Relaxed structures: amorphous Si54Mg46 oxynitride with 43% N

A learned potential made each cell by melting and quenching, and DFT then relaxed it at 0 K.

A cell of the glass, with its volume free (Mg20N24O32Si24), relaxed in r2SCAN+rVV10:
100
Lattice="10.5399 0 0 0 10.5399 0 0 0 10.5399" pbc="T T T"
N 3.109 0.929 0.211
Mg 4.599 9.844 0.244
O 8.977 9.919 0.359
Si 9.72 0.895 0.545
Si 4.35 2.068 0.55
Mg 9.462 6.668 0.611
Mg 6.566 6.994 0.623
O 5.677 0.97 0.776
N 3.079 7.401 0.763
N 8.33 1.871 0.9
Si 1.485 6.799 0.93
O 0.342 7.879 1.339
N 5.486 8.455 1.554
O 0.723 3.275 1.731
Si 7.074 1.079 1.778
Mg 1.804 1.632 1.806
O 6.651 5.307 1.833
O 0.024 0.463 1.887
O 3.978 2.776 1.971
N 9.317 4.997 2.029
O 1.574 5.704 2.192
N 8.088 7.514 2.157
Si 3.999 7.829 2.151
Mg 9.63 9.11 2.206
Mg 8.36 3.183 2.611
Si 0.358 4.607 2.569
Si 6.842 8.652 2.636
N 7.492 10.229 2.627
Mg 4.983 4.654 2.692
Si 7.996 5.886 2.694
O 6.608 2.291 2.788
O 3.277 9.114 3.01
N 4.266 6.6 3.365
Mg 4.858 1.947 3.553
Mg 10.402 0.836 3.75
O 1.755 1.444 3.722
Mg 2.242 5.945 3.999
O 9.113 2.272 4.169
O 0.595 4.644 4.17
O 10.05 9.473 4.184
O 4.632 3.674 4.347
O 7.933 5.494 4.272
N 6.499 8.297 4.275
Si 2.813 8.966 4.587
O 5.312 0.478 4.68
Si 5.16 7.325 4.672
N 1.683 7.732 4.732
Mg 7.189 10.421 4.65
Si 0.174 8.324 5.146
Si 1.919 1.346 5.315
Mg 9.674 5.186 5.3
Mg 7.693 7.168 5.422
O 9.643 7.166 5.41
N 2.859 10.471 5.538
N 4.164 8.417 5.596
Si 3.778 3.909 5.657
O 2.964 5.279 5.658
Si 9.27 2.157 5.789
O 5.667 6.143 5.755
Si 4.544 10.16 5.826
O 2.717 2.68 5.912
N 0.336 1.433 6.022
N 8.163 0.857 6.299
O 0.625 9.178 6.501
Mg 2.84 6.94 6.6
N 9.338 3.607 6.652
O 4.789 3.945 6.985
Mg 9.819 10.47 7.003
N 5.626 10.326 7.136
Si 5.579 5.428 7.247
Mg 0.966 3.005 7.303
N 7.174 7.894 7.285
Si 6.979 0.823 7.53
Si 8.689 4.441 7.968
N 7.13 5.276 7.962
N 9.567 5.984 7.989
O 1.521 4.692 8.062
Si 0.933 8.895 8.137
Si 6.17 8.981 8.067
O 4.393 6.098 8.15
N 1.703 7.392 8.245
O 6.779 2.151 8.302
Si 8.031 6.808 8.271
O 2.376 2.204 8.483
Mg 3.536 3.781 8.643
Si 0.707 6.004 8.63
N 9.899 9.186 8.553
O 1.918 10.078 8.723
O 7.349 10.057 8.815
O 5.061 8.652 9.208
Mg 3.535 7.399 9.335
O 8.83 3.803 9.446
Si 1.894 1.027 9.494
Si 8.628 9.114 9.546
N 8.035 7.519 9.843
N 0.308 1.523 9.983
Mg 7.126 2.919 9.976
O 4.863 3.219 10.064
N 0.658 5.803 10.313
Mg 10.495 3.656 10.476

A cell of the glass, with its volume free (Mg20N24O32Si24), relaxed in r2SCAN+rVV10:
100
Lattice="10.5198 0 0 0 10.5198 0 0 0 10.5198" pbc="T T T"
O 0.964 5.863 0.044
Si 7.255 7.066 0.047
O 0.18 1.178 0.147
Si 4.951 5.069 0.136
Si 0.681 10.024 0.117
N 9.814 9.068 0.212
O 3.66 8.252 0.363
Mg 9.935 6.907 0.617
Mg 3.498 10.159 0.684
Si 1.825 4.706 0.84
N 3.445 5.278 1.169
Mg 6.532 10.428 1.281
N 8.519 3.441 1.437
N 7.477 8.241 1.382
O 1.697 9.866 1.379
N 5.766 4.404 1.512
Si 8.887 9.304 1.643
O 8.374 0.33 1.763
O 6.189 1.982 2.044
Mg 3.027 7.348 1.998
Mg 9.647 1.786 2.229
Si 7.011 3.455 2.193
N 1.205 4.143 2.285
N 4.742 10.424 2.342
N 3.529 2.63 2.427
Si 4.241 4.236 2.353
O 9.545 6.465 2.552
Mg 9.83 4.552 2.737
Si 4.783 1.518 2.847
O 0.99 1.496 2.942
Si 1.872 2.828 3.106
N 9.766 9.099 3.083
Mg 7.71 7.431 3.292
O 4.425 7.833 3.278
Mg 1.227 10.117 3.294
N 1.495 7.315 3.526
Si 10.312 7.556 3.549
O 7.097 3.69 3.835
Si 4.612 9.387 3.752
O 4.468 4.651 3.862
O 9.566 3.072 3.986
O 5.044 1.725 4.472
O 6.738 6.409 4.525
N 3.179 9.998 4.492
Mg 4.798 6.414 4.575
O 6.028 9.525 4.667
O 2.084 3.074 4.784
Si 8.335 3.32 4.979
N 9.449 7.431 5.036
Si 1.755 6.639 5.051
Mg 5.373 3.531 5.291
O 0.713 10.072 5.304
O 0.591 5.486 5.392
Mg 6.45 0.786 5.544
Mg 3.372 1.371 5.537
Mg 9.487 9.406 5.499
N 3.043 5.671 5.707
Si 2.158 9.519 5.74
N 7.723 2.21 6.045
N 8.548 4.854 5.998
Si 7.069 5.798 5.983
Si 2.511 4.06 6.09
Si 9.76 6.115 6.055
O 4.695 7.549 6.203
N 2.015 7.89 6.296
O 5.876 4.907 6.497
O 3.751 3.046 6.592
Mg 6.004 8.767 6.648
O 2.694 0.049 6.942
Si 3.416 6.918 6.904
O 7.337 7.135 6.945
O 5.653 0.139 7.172
O 8.749 9.283 7.386
O 1.696 4.212 7.487
Mg 8.152 3.271 7.712
N 9.972 6.71 7.723
Si 8.578 7.712 7.87
Mg 1.315 7.873 8.321
Si 2.383 0.366 8.526
O 1.476 1.771 8.485
Mg 3.129 3.185 8.579
N 3.198 6.849 8.556
Mg 0.428 5.098 8.704
O 5.104 8.811 8.716
Si 5.316 10.483 8.769
N 1.441 9.683 9.174
N 3.856 0.758 9.313
N 9.809 3.494 9.308
O 7.772 8.019 9.265
Mg 8.298 9.972 9.349
O 7.256 3.513 9.43
O 4.586 3.873 9.629
Si 4.344 7.606 9.566
Si 0.56 2.455 9.693
N 6.551 0.423 9.813
Mg 5.836 2.355 9.979
O 1.824 3.433 10.249
N 5.62 6.556 10.154
Si 8.485 4.108 10.339
N 8.378 5.8 10.482

A cell of the glass, with its volume free (Mg21N24O31Si23), relaxed in r2SCAN+rVV10:
99
Lattice="10.6518 0 0 0 10.6518 0 0 0 10.6518" pbc="T T T"
O 2.117 1.109 0.179
Si 3.746 0.623 0.263
O 6.887 6.329 0.259
Si 1.84 2.805 0.464
O 7.133 9.067 0.542
N 9.457 0.503 0.603
Si 4.44 3.584 0.683
Mg 8.949 5.749 1.052
O 0.51 6.225 1.087
O 2.79 7.805 1.057
Si 9.598 2.178 1.152
Si 6.866 7.638 1.245
Mg 8.999 9.344 1.249
N 0.399 2.999 1.273
O 5.829 4.046 1.38
O 0.445 8.989 1.402
N 3.02 3.403 1.616
Si 1.291 7.565 1.629
O 4.045 0.144 1.852
O 8.352 7.53 2.014
O 5.591 7.626 2.204
Mg 4.053 8.852 2.29
Mg 1.351 4.352 2.483
O 8.232 4.617 2.467
Si 6.759 3.937 2.672
N 9.141 2.087 2.771
Mg 4.666 1.554 3.122
Mg 0.88 10.02 3.099
N 6.536 2.371 3.317
O 1.467 7.391 3.272
O 6.07 5.066 3.709
Si 7.902 1.52 3.781
O 0.61 1.039 3.994
Si 10.28 2.308 3.998
Mg 8.507 7.876 3.996
O 7.806 10.531 3.975
N 0.379 3.823 4.241
Mg 5.51 6.96 4.162
O 10.247 8.954 4.218
Mg 9.114 4.791 4.283
O 9.839 6.504 4.271
O 4.601 8.701 4.298
O 2.387 9.989 4.253
Si 0.407 7.515 4.575
N 4.653 0.601 5.006
Mg 6.364 9.7 5.039
O 7.005 7.85 5.135
Si 3.729 9.802 5.094
N 9.068 1.931 5.212
Si 6.159 4.604 5.32
Mg 9.572 10.479 5.311
Mg 1.783 0.841 5.541
N 4.94 3.374 5.587
Si 1.197 3.934 5.731
N 7.734 4.26 5.663
N 2.504 5.037 5.775
N 5.214 5.88 6.019
N 1.054 7.384 6.097
Si 5.199 1.775 6.151
Si 4.054 4.658 6.337
O 1.437 2.5 6.431
Si 8.143 2.811 6.398
N 6.89 1.603 6.615
O 3.33 9.455 6.647
O 0.599 10.403 6.555
Si 1.564 6.035 6.919
O 0.388 4.782 6.967
Mg 6.155 7.458 7.001
N 8.763 9.99 7.102
O 6.117 9.664 7.159
Mg 1.602 8.832 7.276
Si 7.342 0.101 7.535
O 4.474 1.508 7.586
O 8.914 3.238 7.848
O 3.919 4.165 7.883
Si 10.234 10.336 7.857
Mg 4.404 10.297 8.007
Mg 0.431 2.822 8.165
N 2.198 6.254 8.536
N 10.245 1.077 8.801
O 0.426 9.238 8.815
Mg 5.699 2.507 8.856
O 5.415 7.009 8.886
N 6.733 4.364 9.031
N 7.306 0.704 9.125
Si 3.046 4.794 9.101
Si 8.352 3.999 9.291
N 1.788 3.739 9.638
Si 5.866 5.638 9.711
Si 8.816 1.186 9.767
O 9.332 5.231 9.782
Mg 0.591 5.497 9.843
Mg 3.749 7.78 9.904
N 4.153 9.906 9.959
N 4.295 5.025 10.285
Mg 0.594 10.51 10.353
Mg 6.128 10.454 10.42
N 8.634 2.762 10.464
N 4.712 2.018 10.607

A cell of the glass, with its volume free (Mg20N24O32Si24), relaxed in r2SCAN+rVV10:
100
Lattice="10.6121 0 0 0 10.6121 0 0 0 10.6121" pbc="T T T"
O 0.137 0.924 0.349
O 9.413 3.86 0.427
N 2.94 1.105 0.624
Mg 6.266 9.24 0.559
Si 0.366 4.246 0.697
O 8.276 9.517 0.734
N 5.236 0.183 0.77
N 3.158 5.329 0.941
Si 6.768 6.497 1.035
Mg 8.785 2.107 1.244
Si 1.437 1.41 1.268
O 5.653 7.635 1.317
O 1.854 7.667 1.319
Si 9.265 8.26 1.251
O 1.101 2.979 1.529
Mg 4.526 4.113 1.706
O 8.187 7.044 1.776
Si 4.011 0.295 1.864
O 6.228 5.225 1.904
N 0.489 5.41 2.013
Si 2.054 6.111 1.973
O 3.489 9.502 2.482
O 10.078 8.716 2.578
Mg 1.505 9.13 2.655
N 1.371 0.642 2.821
Mg 4.356 7.775 2.919
N 4.097 1.474 3.143
N 9.632 2.402 3.191
Mg 0.492 3.929 3.38
O 2.823 6.402 3.356
N 6.957 1.839 3.502
Mg 9.148 6.187 3.51
N 4.984 3.987 3.747
Si 6.296 5.136 3.67
Si 0.24 1.489 3.925
Si 5.396 2.314 3.945
N 7.869 4.599 3.905
Si 2.64 1.273 3.998
Si 8.184 2.888 4.043
N 1.621 2.553 4.442
N 5.62 6.585 4.375
O 1.388 8.765 4.567
Mg 10.08 9.148 4.642
Mg 3.854 5.468 4.685
O 3.892 8.364 4.949
O 10.554 0.448 5.078
O 10.495 4.609 5.167
N 8.939 7.444 5.155
O 2.949 0.26 5.277
Mg 7.088 0.611 5.512
Si 2.598 9.249 5.508
O 5.362 1.944 5.559
Si 5.316 7.795 5.585
N 8.424 2.612 5.78
N 6.329 9.161 5.759
Mg 1.568 3.739 6.029
Si 7.879 8.539 6.124
O 8.686 9.968 6.13
Si 9.55 3.784 6.262
O 2.795 5.369 6.423
Si 9.186 6.618 6.661
Mg 6.685 3.184 6.76
O 5.358 4.628 6.929
Mg 10.009 0.716 6.956
Mg 4.314 1.432 7.113
O 8.817 5.033 7.087
N 2.404 8.953 7.129
O 0.069 3.059 7.194
O 5.043 7.401 7.176
O 3.09 3.047 7.367
Si 3.843 4.514 7.421
Mg 1.892 7.035 7.427
O 10.572 6.99 7.434
N 7.939 7.473 7.508
O 6.356 1.401 7.768
Mg 5.529 9.338 7.888
Mg 6.316 6.208 8.109
N 1.227 0.767 8.285
Si 2.389 10.062 8.389
Mg 1.4 2.728 8.585
N 3.986 0.052 8.663
O 7.159 3.629 8.735
Mg 9.434 8.17 8.718
O 3.786 5.093 8.926
N 9.462 10.217 8.9
Si 6.649 2.155 9.219
O 6.839 9.504 9.302
Si 0.337 0.035 9.544
O 2.035 6.829 9.473
Mg 8.451 4.724 9.608
O 5.073 2.338 9.812
N 1.209 4.311 9.825
N 1.513 9.397 9.784
Si 8.083 10.427 9.843
Si 2.562 5.306 9.995
O 7.063 6.114 10.098
Si 4.302 0.885 10.16
N 7.734 1.401 10.255
Si 1.174 7.886 10.43
N 10.127 7.651 10.552

A cell of the glass, with its volume free (Mg20N24O32Si24), relaxed in r2SCAN+rVV10:
100
Lattice="10.4993 0 0 0 10.4993 0 0 0 10.4993" pbc="T T T"
Mg 5.139 3.882 0.221
Si 3.017 8.622 0.203
N 1.855 9.784 0.256
Mg 9.013 9.851 0.331
N 8.501 3.799 0.423
Si 6.626 6.522 0.407
O 1.487 1.911 0.534
O 8.292 6.351 0.466
Si 9.411 5.182 0.817
N 6.224 2.185 0.909
N 6.274 8.064 0.895
O 5.949 5.346 1.274
O 8.637 1.371 1.626
Si 7.731 2.773 1.635
O 3.012 7.817 1.581
N 2.346 3.949 1.9
Mg 1.221 9.054 2.009
Mg 1.312 5.66 2.093
O 10.011 9.898 2.088
O 4.835 9.955 2.092
Si 1.848 2.375 2.28
O 9.861 5.192 2.336
Si 6.073 8.948 2.273
Mg 5.039 1.308 2.587
Si 9.719 0.876 2.746
O 0.637 7.406 2.855
N 7.519 9.408 2.94
Mg 6.595 5.243 3.136
N 0.353 2.054 3.179
N 7.796 3.515 3.188
Mg 3.581 8.711 3.247
N 3.14 1.809 3.33
Mg 9.291 8.22 3.378
O 5.44 7.872 3.49
O 1.952 9.919 3.476
Mg 3.401 3.964 3.686
Mg 9.984 3.944 3.756
O 5.353 3.952 4.03
O 7.643 6.738 4.149
Si 7.38 0.01 4.236
N 6.362 1.318 4.162
O 1.413 5.274 4.197
O 9.03 0.531 4.267
Si 2.819 0.443 4.382
Si 6.672 2.951 4.437
Si 1.229 6.908 4.36
O 2.715 7.477 4.615
Si 6.536 7.827 4.741
O 4.066 9.974 4.84
N 10.376 7.465 5.26
Mg 0.008 1.197 5.39
N 7.109 9.296 5.464
O 9.64 4.485 5.7
Mg 8.747 6.239 5.65
N 1.966 0.842 5.832
Mg 4.008 8.248 5.817
O 5.701 7.122 5.947
N 7.131 3.334 6.066
Si 8.686 3.514 6.695
Si 10.232 8.056 6.83
N 9.747 2.174 7.041
O 0.28 9.601 7.002
Si 7.501 9.145 7.12
Si 1.812 10.217 7.137
Mg 2.275 2.331 7.182
O 3.977 3.421 7.168
N 8.572 7.782 7.218
N 2.879 8.881 7.366
Mg 0.194 4.932 7.511
Mg 5.79 2.775 7.577
N 3.511 6.118 7.602
Mg 5.569 6.152 7.64
O 8.364 10.403 7.627
N 0.706 6.983 7.881
Si 2.46 7.354 7.949
O 6.103 9.159 8.041
O 1.693 3.976 8.121
Si 3.264 4.536 8.136
N 8.752 4.594 8.137
Si 9.122 1.182 8.27
Mg 4.156 10.321 8.399
N 2.158 0.778 8.462
O 5.272 1.312 8.917
Mg 8.407 6.684 8.89
N 7.827 1.996 9.053
O 6.292 4.122 9.061
Si 7.879 3.704 9.317
N 6.412 6.962 9.258
O 10.149 0.613 9.517
O 3.589 4.321 9.706
Si 0.54 7.082 9.673
O 2.247 7.432 9.682
Si 6.054 8.64 9.736
O 4.383 8.995 9.85
Si 1.34 0.633 9.947
Si 6.528 1.247 9.962
O 9.898 8.162 9.981
O 6.997 10.138 10.175
Mg 1.813 3.891 10.418
N 0.355 5.58 10.431
